Relaxed crystal structures

Pd2Sb2S5 (P-3m1), relaxed in r2SCAN:
{"group": "P-3m1", "cell": {"a": 3.81, "c": 14.811}, "sites": [["S", "1a", 0, 0, 0], ["Pd", "2d", "1/3", "2/3", 0.0906], ["S", "2d", "2/3", "1/3", 0.1728], ["Sb", "2c", 0, 0, 0.2946], ["S", "2d", "1/3", "2/3", 0.3922]]}

Ba2Pd4Sb2S (P-3m1), relaxed in r2SCAN:
{"group": "P-3m1", "cell": {"a": 4.535, "c": 12.406}, "sites": [["Ba", "2d", "2/3", "1/3", 0.3519], ["Pd", "2c", 0, 0, 0.1174], ["Pd", "2d", "2/3", "1/3", 0.0509], ["Sb", "2d", "1/3", "2/3", 0.1618], ["S", "1b", 0, 0, 0.5]]}

Ba2Pd4Sb2S (P-3m1), relaxed in PBEsol:
{"group": "P-3m1", "cell": {"a": 4.491, "c": 12.191}, "sites": [["Ba", "2d", "2/3", "1/3", 0.3529], ["Pd", "2c", 0, 0, 0.1177], ["Pd", "2d", "2/3", "1/3", 0.0505], ["Sb", "2d", "1/3", "2/3", 0.1646], ["S", "1b", 0, 0, 0.5]]}

Ba2Pt4Sb2S (P-3m1), relaxed in PBEsol:
{"group": "P-3m1", "cell": {"a": 4.475, "c": 12.295}, "sites": [["Ba", "2d", "2/3", "1/3", 0.3537], ["Pt", "2c", 0, 0, 0.1224], ["Pt", "2d", "2/3", "1/3", 0.0444], ["Sb", "2d", "1/3", "2/3", 0.1726], ["S", "1b", 0, 0, 0.5]]}

Ba2Pd4Sb2Te (P-3m1), relaxed in r2SCAN:
{"group": "P-3m1", "cell": {"a": 4.595, "c": 12.976}, "sites": [["Ba", "2d", "2/3", "1/3", 0.3322], ["Pd", "2c", 0, 0, 0.1115], ["Pd", "2d", "2/3", "1/3", 0.0502], ["Sb", "2d", "1/3", "2/3", 0.1518], ["Te", "1b", 0, 0, 0.5]]}

CsRhPd2Sb2 (P-3m1), relaxed in PBEsol:
{"group": "P-3m1", "cell": {"a": 4.446, "c": 8.664}, "sites": [["Cs", "1b", 0, 0, 0.5], ["Rh", "1a", 0, 0, 0], ["Pd", "2d", "2/3", "1/3", 0.1315], ["Sb", "2d", "1/3", "2/3", 0.1755]]}

VNiSb (P63/mmc), relaxed in r2SCAN:
{"group": "P6_3/mmc", "cell": {"a": 4.343, "c": 5.586}, "sites": [["V", "2a", 0, 0, 0], ["Ni", "2d", "1/3", "2/3", 0.75], ["Sb", "2c", "1/3", "2/3", 0.25]]}

VNiSb (P63/mmc), no spin, relaxed in r2SCAN:
{"group": "P6_3/mmc", "cell": {"a": 4.35, "c": 5.356}, "sites": [["V", "2a", 0, 0, 0], ["Ni", "2d", "1/3", "2/3", 0.75], ["Sb", "2c", "1/3", "2/3", 0.25]]}

Ba2Pd4Sb2Se (P-3m1), relaxed in r2SCAN:
{"group": "P-3m1", "cell": {"a": 4.559, "c": 12.593}, "sites": [["Ba", "2d", "2/3", "1/3", 0.3449], ["Pd", "2c", 0, 0, 0.1153], ["Pd", "2d", "2/3", "1/3", 0.0508], ["Sb", "2d", "1/3", "2/3", 0.1581], ["Se", "1b", 0, 0, 0.5]]}
